Relaxed structures from a DFT study of CHCHCCCHCHC adsorbed on Ir(211)

They can include metastable forms and reference structures, such as a clean host or a free molecule. Learned potentials proposed many of the starting structures, and made any amorphous part.

A slab (C7H4Ir72), relaxed in rev-vdW-DF2 with the first 36 atoms held:
83
Lattice="10.5678 0 0 -2.1136 10.3543 0 0 0 25" pbc="T T F"
Ir 9.511 0.863 6
Ir 7.397 2.589 6
Ir 5.284 4.314 6
Ir 3.17 6.04 6
Ir 1.057 7.766 6
Ir -1.057 9.492 6
Ir 3.523 0 6.788
Ir 1.409 1.726 6.788
Ir -0.705 3.451 6.788
Ir 7.75 5.177 6.788
Ir 5.636 6.903 6.788
Ir 3.523 8.629 6.788
Ir 5.988 0.863 7.575
Ir 3.875 2.589 7.575
Ir 1.761 4.314 7.575
Ir -0.352 6.04 7.575
Ir 8.102 7.766 7.575
Ir 5.988 9.492 7.575
Ir 0 0 8.363
Ir 8.454 1.726 8.363
Ir 6.341 3.451 8.363
Ir 4.227 5.177 8.363
Ir 2.114 6.903 8.363
Ir 0 8.629 8.363
Ir 2.466 0.863 9.151
Ir 0.352 2.589 9.151
Ir 8.806 4.314 9.151
Ir 6.693 6.04 9.151
Ir 4.579 7.766 9.151
Ir 2.466 9.492 9.151
Ir 7.045 0 9.938
Ir 4.932 1.726 9.938
Ir 2.818 3.451 9.938
Ir 0.705 5.177 9.938
Ir -1.409 6.903 9.938
Ir 7.045 8.629 9.938
Ir 9.495 0.839 10.716
Ir 7.381 2.569 10.717
Ir 5.267 4.295 10.722
Ir 3.159 6.026 10.711
Ir 1.04 7.752 10.714
Ir -1.077 9.467 10.724
Ir 1.391 1.706 11.458
Ir 9.848 3.432 11.461
Ir 7.73 5.153 11.467
Ir 5.62 6.88 11.473
Ir 3.502 8.615 11.462
Ir 1.386 10.34 11.468
Ir 1.792 4.313 12.24
Ir 5.988 0.889 12.27
Ir 3.867 2.599 12.275
Ir -0.348 6.076 12.268
Ir 8.116 7.763 12.282
Ir 5.992 9.502 12.267
Ir 8.456 1.732 13.131
Ir 6.338 3.455 13.125
Ir 4.228 5.183 13.133
Ir 2.116 6.905 13.103
Ir 0.003 8.631 13.147
Ir 8.453 10.346 13.161
Ir 2.428 0.843 13.775
Ir 0.339 2.531 13.763
Ir 8.777 4.31 13.783
Ir 6.697 6.049 13.801
Ir 4.566 7.763 13.787
Ir 2.464 9.489 13.783
Ir 0.626 5.041 14.438
Ir 6.967 8.586 14.51
Ir 4.865 10.293 14.509
Ir 4.869 1.679 14.593
Ir 9.166 6.828 14.616
Ir 2.771 3.486 14.683
C 4.19 2.805 15.974
C 1.211 5.359 16.284
C 2.324 4.529 16.428
C -0.63 6.973 16.448
C 0.449 6.306 17.019
H -1.131 7.721 17.081
C 4.211 3.344 17.269
C 3.194 4.265 17.512
H 4.963 3.061 18.009
H 0.72 6.521 18.064
H 3.066 4.757 18.482

A slab (C7H4Ir72), relaxed in rev-vdW-DF2 with the first 36 atoms held:
83
Lattice="10.5678 0 0 -2.1136 10.3543 0 0 0 25" pbc="T T F"
Ir 9.511 0.863 6
Ir 7.397 2.589 6
Ir 5.284 4.314 6
Ir 3.17 6.04 6
Ir 1.057 7.766 6
Ir -1.057 9.492 6
Ir 3.523 0 6.788
Ir 1.409 1.726 6.788
Ir -0.705 3.451 6.788
Ir 7.75 5.177 6.788
Ir 5.636 6.903 6.788
Ir 3.523 8.629 6.788
Ir 5.988 0.863 7.575
Ir 3.875 2.589 7.575
Ir 1.761 4.314 7.575
Ir -0.352 6.04 7.575
Ir 8.102 7.766 7.575
Ir 5.988 9.492 7.575
Ir 0 0 8.363
Ir 8.454 1.726 8.363
Ir 6.341 3.451 8.363
Ir 4.227 5.177 8.363
Ir 2.114 6.903 8.363
Ir 0 8.629 8.363
Ir 2.466 0.863 9.151
Ir 0.352 2.589 9.151
Ir 8.806 4.314 9.151
Ir 6.693 6.04 9.151
Ir 4.579 7.766 9.151
Ir 2.466 9.492 9.151
Ir 7.045 0 9.938
Ir 4.932 1.726 9.938
Ir 2.818 3.451 9.938
Ir 0.705 5.177 9.938
Ir -1.409 6.903 9.938
Ir 7.045 8.629 9.938
Ir 9.493 0.838 10.715
Ir 7.381 2.566 10.71
Ir 5.263 4.301 10.722
Ir 3.159 6.018 10.694
Ir 1.034 7.753 10.704
Ir -1.07 9.467 10.722
Ir 1.385 1.707 11.465
Ir 9.846 3.428 11.463
Ir 7.726 5.15 11.466
Ir 5.609 6.869 11.472
Ir 3.493 8.603 11.454
Ir 1.375 10.322 11.479
Ir 1.77 4.314 12.248
Ir -0.348 6.048 12.243
Ir 5.982 0.883 12.268
Ir 3.87 2.587 12.263
Ir 8.118 7.765 12.268
Ir 5.998 9.506 12.255
Ir 8.462 1.722 13.114
Ir 6.335 3.459 13.091
Ir 2.167 6.947 13.065
Ir -2.088 10.34 13.144
Ir 4.213 5.229 13.246
Ir 0.064 8.603 13.409
Ir 2.429 0.84 13.774
Ir 0.329 2.552 13.782
Ir 8.757 4.285 13.779
Ir 6.686 6.03 13.798
Ir 4.631 7.829 13.79
Ir 2.502 9.545 13.794
Ir 9.096 6.799 14.516
Ir 7.011 8.59 14.503
Ir 4.899 10.338 14.507
Ir 4.926 1.711 14.603
Ir 2.776 3.429 14.591
Ir 0.571 5.016 14.554
C 2.169 6.35 15.01
C 3.264 5.397 15.23
C 0.127 7.852 15.368
C 4.361 3.089 15.792
C 1.112 6.849 15.835
H -0.2 8.562 16.142
C 4.193 5.367 16.354
C 4.758 4.148 16.652
H 4.454 6.287 16.886
H 1.115 6.629 16.911
H 5.524 4.015 17.42

A slab (C7H4Ir72), relaxed in rev-vdW-DF2 with the first 36 atoms held:
83
Lattice="10.5678 0 0 -2.1136 10.3543 0 0 0 25" pbc="T T F"
Ir 9.511 0.863 6
Ir 7.397 2.589 6
Ir 5.284 4.314 6
Ir 3.17 6.04 6
Ir 1.057 7.766 6
Ir -1.057 9.492 6
Ir 3.523 0 6.788
Ir 1.409 1.726 6.788
Ir -0.705 3.451 6.788
Ir 7.75 5.177 6.788
Ir 5.636 6.903 6.788
Ir 3.523 8.629 6.788
Ir 5.988 0.863 7.575
Ir 3.875 2.589 7.575
Ir 1.761 4.314 7.575
Ir -0.352 6.04 7.575
Ir 8.102 7.766 7.575
Ir 5.988 9.492 7.575
Ir 0 0 8.363
Ir 8.454 1.726 8.363
Ir 6.341 3.451 8.363
Ir 4.227 5.177 8.363
Ir 2.114 6.903 8.363
Ir 0 8.629 8.363
Ir 2.466 0.863 9.151
Ir 0.352 2.589 9.151
Ir 8.806 4.314 9.151
Ir 6.693 6.04 9.151
Ir 4.579 7.766 9.151
Ir 2.466 9.492 9.151
Ir 7.045 0 9.938
Ir 4.932 1.726 9.938
Ir 2.818 3.451 9.938
Ir 0.705 5.177 9.938
Ir -1.409 6.903 9.938
Ir 7.045 8.629 9.938
Ir 9.489 0.849 10.722
Ir 7.392 2.588 10.711
Ir 5.268 4.29 10.719
Ir 3.159 6.023 10.705
Ir 1.05 7.75 10.71
Ir -1.085 9.478 10.707
Ir 1.369 1.685 11.467
Ir 9.844 3.434 11.461
Ir 7.726 5.16 11.464
Ir 5.611 6.88 11.466
Ir 3.493 8.627 11.494
Ir 1.393 10.318 11.474
Ir 3.883 2.575 12.248
Ir -0.353 6.04 12.249
Ir 8.107 7.762 12.25
Ir 5.977 9.494 12.243
Ir 5.996 0.866 12.252
Ir 1.772 4.321 12.258
Ir 8.449 1.726 13.142
Ir 6.358 3.44 13.143
Ir 4.237 5.181 13.121
Ir 2.122 6.883 13.086
Ir 0 8.67 13.106
Ir 0.013 0.045 13.332
Ir 2.459 0.929 13.776
Ir 0.345 2.63 13.789
Ir 8.791 4.338 13.799
Ir 6.682 6.016 13.795
Ir 4.566 7.714 13.785
Ir 2.383 9.399 14.012
Ir 2.784 3.426 14.505
Ir 0.674 5.114 14.502
Ir 6.947 8.548 14.486
Ir 4.871 1.745 14.562
Ir -1.377 6.866 14.575
Ir 4.922 10.28 14.56
C -0.079 8.484 15.162
C 8.335 9.809 15.326
C 5.386 0.1 15.632
C 1.235 8.839 15.591
C -1.328 8.786 15.845
H 10.076 0.197 16.045
H -1.375 8.59 16.925
C 1.661 9.242 16.879
C 2.752 10.092 16.908
H 5.272 0.171 17.825
H 1.111 8.961 17.782

A slab (C7H4Ir72), relaxed in rev-vdW-DF2 with the first 36 atoms held:
83
Lattice="10.5678 0 0 -2.1136 10.3543 0 0 0 25" pbc="T T F"
Ir 9.511 0.863 6
Ir 7.397 2.589 6
Ir 5.284 4.314 6
Ir 3.17 6.04 6
Ir 1.057 7.766 6
Ir -1.057 9.492 6
Ir 3.523 0 6.788
Ir 1.409 1.726 6.788
Ir -0.705 3.451 6.788
Ir 7.75 5.177 6.788
Ir 5.636 6.903 6.788
Ir 3.523 8.629 6.788
Ir 5.988 0.863 7.575
Ir 3.875 2.589 7.575
Ir 1.761 4.314 7.575
Ir -0.352 6.04 7.575
Ir 8.102 7.766 7.575
Ir 5.988 9.492 7.575
Ir 0 0 8.363
Ir 8.454 1.726 8.363
Ir 6.341 3.451 8.363
Ir 4.227 5.177 8.363
Ir 2.114 6.903 8.363
Ir 0 8.629 8.363
Ir 2.466 0.863 9.151
Ir 0.352 2.589 9.151
Ir 8.806 4.314 9.151
Ir 6.693 6.04 9.151
Ir 4.579 7.766 9.151
Ir 2.466 9.492 9.151
Ir 7.045 0 9.938
Ir 4.932 1.726 9.938
Ir 2.818 3.451 9.938
Ir 0.705 5.177 9.938
Ir -1.409 6.903 9.938
Ir 7.045 8.629 9.938
Ir 9.505 0.839 10.719
Ir 7.388 2.578 10.702
Ir 5.262 4.303 10.72
Ir 3.157 6.027 10.719
Ir 1.041 7.746 10.712
Ir -1.082 9.48 10.721
Ir 1.393 10.315 11.427
Ir 1.387 1.69 11.47
Ir 9.849 3.412 11.479
Ir 7.723 5.16 11.462
Ir 5.623 6.891 11.46
Ir 3.506 8.618 11.458
Ir 5.998 0.878 12.248
Ir 3.884 2.576 12.265
Ir 1.771 4.311 12.277
Ir -0.348 6.056 12.257
Ir 8.099 7.822 12.288
Ir 5.988 9.508 12.27
Ir 8.423 1.74 13.074
Ir 6.333 3.437 13.121
Ir -0.01 8.64 13.114
Ir 4.217 5.178 13.154
Ir 2.103 6.918 13.159
Ir 0.005 0.037 13.509
Ir 2.524 0.811 13.777
Ir 0.278 2.65 13.849
Ir 8.78 4.336 13.79
Ir 6.667 6.002 13.772
Ir 4.541 7.717 13.752
Ir 2.45 9.488 13.762
Ir 0.616 5.181 14.51
Ir 9.071 6.845 14.505
Ir 4.934 1.664 14.606
Ir 2.787 3.459 14.565
Ir 6.956 8.523 14.626
Ir 4.846 10.309 14.576
C 0.323 1.1 15.364
C 1.724 1.437 15.471
C 6.295 9.908 15.798
C 3.905 2.425 16.16
C 2.501 2.228 16.397
C 10.08 1.126 16.556
C 8.948 0.402 16.793
H 4.458 2.997 16.918
H -0.14 1.806 17.343
H 2.031 2.651 17.293
H 8.398 0.529 17.73

A slab (C7H4Ir72), relaxed in rev-vdW-DF2 with the first 36 atoms held:
83
Lattice="10.5678 0 0 -2.1136 10.3543 0 0 0 25" pbc="T T F"
Ir 9.511 0.863 6
Ir 7.397 2.589 6
Ir 5.284 4.314 6
Ir 3.17 6.04 6
Ir 1.057 7.766 6
Ir -1.057 9.492 6
Ir 3.523 0 6.788
Ir 1.409 1.726 6.788
Ir -0.705 3.451 6.788
Ir 7.75 5.177 6.788
Ir 5.636 6.903 6.788
Ir 3.523 8.629 6.788
Ir 5.988 0.863 7.575
Ir 3.875 2.589 7.575
Ir 1.761 4.314 7.575
Ir -0.352 6.04 7.575
Ir 8.102 7.766 7.575
Ir 5.988 9.492 7.575
Ir 0 0 8.363
Ir 8.454 1.726 8.363
Ir 6.341 3.451 8.363
Ir 4.227 5.177 8.363
Ir 2.114 6.903 8.363
Ir 0 8.629 8.363
Ir 2.466 0.863 9.151
Ir 0.352 2.589 9.151
Ir 8.806 4.314 9.151
Ir 6.693 6.04 9.151
Ir 4.579 7.766 9.151
Ir 2.466 9.492 9.151
Ir 7.045 0 9.938
Ir 4.932 1.726 9.938
Ir 2.818 3.451 9.938
Ir 0.705 5.177 9.938
Ir -1.409 6.903 9.938
Ir 7.045 8.629 9.938
Ir 9.494 0.841 10.728
Ir 7.388 2.571 10.722
Ir 5.269 4.302 10.715
Ir 3.16 6.026 10.719
Ir 1.047 7.744 10.719
Ir -1.076 9.472 10.718
Ir 1.396 10.334 11.449
Ir 1.385 1.715 11.473
Ir 9.854 3.42 11.482
Ir 7.738 5.158 11.454
Ir 5.621 6.892 11.465
Ir 3.511 8.607 11.459
Ir 3.854 2.617 12.24
Ir 6.032 0.87 12.27
Ir 1.773 4.322 12.267
Ir -0.334 6.025 12.258
Ir 8.102 7.779 12.263
Ir 5.977 9.509 12.288
Ir 6.342 3.454 13.115
Ir 4.233 5.197 13.13
Ir 0.005 8.616 13.131
Ir 10.559 0.002 13.164
Ir 8.459 1.723 13.167
Ir 2.115 6.886 13.15
Ir 2.439 0.783 13.742
Ir 8.76 4.319 13.773
Ir 6.693 6.034 13.785
Ir 4.581 7.767 13.799
Ir 2.463 9.46 13.769
Ir 0.339 2.537 13.872
Ir 4.83 1.628 14.438
Ir 9.113 6.836 14.503
Ir 7.008 8.55 14.512
Ir 2.885 3.388 14.604
Ir 0.634 5.147 14.579
Ir 4.835 10.329 14.653
C 1.105 3.476 15.588
C 4.689 1.952 16.369
C 3.448 2.613 16.435
C 6.706 0.572 16.541
C 1.136 2.976 16.93
C 5.733 1.379 17.138
H 7.482 0.182 17.218
C 2.375 2.534 17.37
H 0.231 2.93 17.541
H 5.79 1.579 18.218
H 2.513 2.089 18.36
